Relaxed surfaces of Fe2Si (P-3m1)

Miller indices refer to the conventional cell with roughly a = 3.9 Å, c = 4.8 Å. A slab's termination, or an adsorbate's site, needn't be the most stable one. Unless it was free, the lattice is the bulk crystal's, which may come from another functional.

A (11-20) slab with N added as an adsorbate (40 Fe, 1 N and 20 Si atoms, net moment 9.8 μB), relaxed in r2SCAN with the first 36 atoms held:
61
Lattice="6.7516 0 0 0 9.6263 0 0 0 21.9361" pbc="T T F"
Fe 5.688 0.941 5.679
Si 1.267 1.461 5.713
Si 5.539 3.423 5.715
Fe 1.087 3.854 5.698
Fe 5.665 5.772 5.698
Si 1.213 6.203 5.715
Si 5.485 8.165 5.713
Fe 1.064 8.686 5.679
Fe 3.376 0 5.82
Fe 3.418 2.398 5.806
Fe 3.376 4.813 5.831
Fe 3.333 7.229 5.806
Fe 0 0 7.702
Fe 0 2.399 7.705
Fe 4.5 3.967 7.748
Fe 0 4.813 7.676
Fe 2.251 5.66 7.748
Fe 0 7.227 7.705
Fe 2.284 0.869 7.766
Si 4.549 1.521 7.792
Si 2.234 3.273 7.791
Si 4.517 6.353 7.791
Si 2.203 8.105 7.792
Fe 4.468 8.758 7.766
Fe 3.376 0 9.718
Fe 5.639 0.839 9.718
Si 1.11 1.551 9.718
Fe 3.386 2.408 9.718
Si 5.649 3.256 9.718
Fe 1.107 3.97 9.718
Fe 3.376 4.813 9.718
Fe 5.645 5.657 9.718
Si 1.103 6.37 9.718
Fe 3.366 7.218 9.718
Si 5.642 8.075 9.718
Fe 1.112 8.787 9.718
Si 2.231 3.279 11.646
Si 4.532 6.352 11.642
Fe 6.746 0.006 11.745
Fe 2.285 0.874 11.689
Si 4.546 1.528 11.653
Fe 6.746 2.415 11.701
Fe 4.488 3.963 11.679
Fe 0.006 4.826 11.725
Fe 2.264 5.672 11.683
Fe 0.004 7.223 11.682
Si 2.202 8.118 11.675
Fe 4.463 8.778 11.666
Si 1.192 1.544 13.645
Si 5.61 3.411 13.643
Fe 3.396 4.731 13.638
Fe 3.371 7.163 13.622
Si 5.522 8.102 13.627
Fe 3.499 2.323 13.683
Fe 1.115 3.916 13.698
Fe 5.697 5.748 13.713
Si 1.212 6.286 13.675
Fe 3.3 9.51 13.703
Fe 5.634 0.887 13.84
Fe 1.027 8.749 13.827
N 4.097 1.093 14.808

A (11-20) slab with O added as an adsorbate (40 Fe, 1 O and 20 Si atoms, net moment 14.3 μB), relaxed in r2SCAN with the first 36 atoms held:
61
Lattice="6.7516 0 0 0 9.6263 0 0 0 21.9361" pbc="T T F"
Fe 5.688 0.941 5.679
Si 1.267 1.461 5.713
Si 5.539 3.423 5.715
Fe 1.087 3.854 5.698
Fe 5.665 5.772 5.698
Si 1.213 6.203 5.715
Si 5.485 8.165 5.713
Fe 1.064 8.686 5.679
Fe 3.376 0 5.82
Fe 3.418 2.398 5.806
Fe 3.376 4.813 5.831
Fe 3.333 7.229 5.806
Fe 0 0 7.702
Fe 0 2.399 7.705
Fe 4.5 3.967 7.748
Fe 0 4.813 7.676
Fe 2.251 5.66 7.748
Fe 0 7.227 7.705
Fe 2.284 0.869 7.766
Si 4.549 1.521 7.792
Si 2.234 3.273 7.791
Si 4.517 6.353 7.791
Si 2.203 8.105 7.792
Fe 4.468 8.758 7.766
Fe 3.376 0 9.718
Fe 5.639 0.839 9.718
Si 1.11 1.551 9.718
Fe 3.386 2.408 9.718
Si 5.649 3.256 9.718
Fe 1.107 3.97 9.718
Fe 3.376 4.813 9.718
Fe 5.645 5.657 9.718
Si 1.103 6.37 9.718
Fe 3.366 7.218 9.718
Si 5.642 8.075 9.718
Fe 1.112 8.787 9.718
Si 2.21 3.275 11.642
Si 2.201 8.101 11.648
Fe 2.284 0.85 11.664
Si 4.552 1.489 11.672
Fe 6.742 2.393 11.669
Fe 4.477 3.951 11.686
Fe 6.733 4.79 11.725
Fe 2.26 5.678 11.698
Si 4.508 6.355 11.667
Fe 6.746 7.2 11.691
Fe 4.462 8.751 11.682
Fe 0.008 9.601 11.76
Si 1.191 1.529 13.61
Fe 3.361 2.398 13.601
Fe 3.327 4.802 13.637
Si 1.104 6.199 13.625
Si 5.573 8.057 13.64
Fe 3.43 0.038 13.699
Si 5.522 3.333 13.677
Fe 1.042 3.866 13.716
Fe 5.605 5.699 13.69
Fe 5.696 0.865 13.79
Fe 3.265 7.242 13.785
Fe 1.088 8.734 13.904
O 2.63 8.535 14.992

A (11-20) slab (40 Fe and 20 Si atoms, net moment 14.7 μB), relaxed in r2SCAN with the first 36 atoms held:
60
Lattice="6.7516 0 0 0 9.6263 0 0 0 21.9361" pbc="T T F"
Fe 5.688 0.941 5.679
Si 1.267 1.461 5.713
Si 5.539 3.423 5.715
Fe 1.087 3.854 5.698
Fe 5.665 5.772 5.698
Si 1.213 6.203 5.715
Si 5.485 8.165 5.713
Fe 1.064 8.686 5.679
Fe 3.376 0 5.82
Fe 3.418 2.398 5.806
Fe 3.376 4.813 5.831
Fe 3.333 7.229 5.806
Fe 0 0 7.702
Fe 0 2.399 7.705
Fe 4.5 3.967 7.748
Fe 0 4.813 7.676
Fe 2.251 5.66 7.748
Fe 0 7.227 7.705
Fe 2.284 0.869 7.766
Si 4.549 1.521 7.792
Si 2.234 3.273 7.791
Si 4.517 6.353 7.791
Si 2.203 8.105 7.792
Fe 4.468 8.758 7.766
Fe 3.376 0 9.718
Fe 5.639 0.839 9.718
Si 1.11 1.551 9.718
Fe 3.386 2.408 9.718
Si 5.649 3.256 9.718
Fe 1.107 3.97 9.718
Fe 3.376 4.813 9.718
Fe 5.645 5.657 9.718
Si 1.103 6.37 9.718
Fe 3.366 7.218 9.718
Si 5.642 8.075 9.718
Fe 1.112 8.787 9.718
Si 4.548 1.52 11.644
Si 2.233 3.274 11.644
Si 4.516 6.353 11.646
Si 2.204 8.104 11.642
Fe 2.284 0.867 11.67
Fe 0.001 2.398 11.73
Fe 4.499 3.965 11.689
Fe 2.25 5.662 11.689
Fe 6.75 7.228 11.73
Fe 4.468 8.758 11.669
Fe 0.001 9.625 11.735
Fe 6.75 4.813 11.758
Fe 3.38 0.002 13.616
Fe 3.416 2.4 13.63
Fe 3.373 4.815 13.606
Fe 3.332 7.232 13.632
Si 1.269 1.459 13.722
Si 5.536 3.424 13.725
Fe 1.084 3.853 13.738
Fe 5.663 5.772 13.737
Si 1.21 6.203 13.721
Si 5.488 8.168 13.722
Fe 5.692 0.946 13.759
Fe 1.069 8.683 13.757
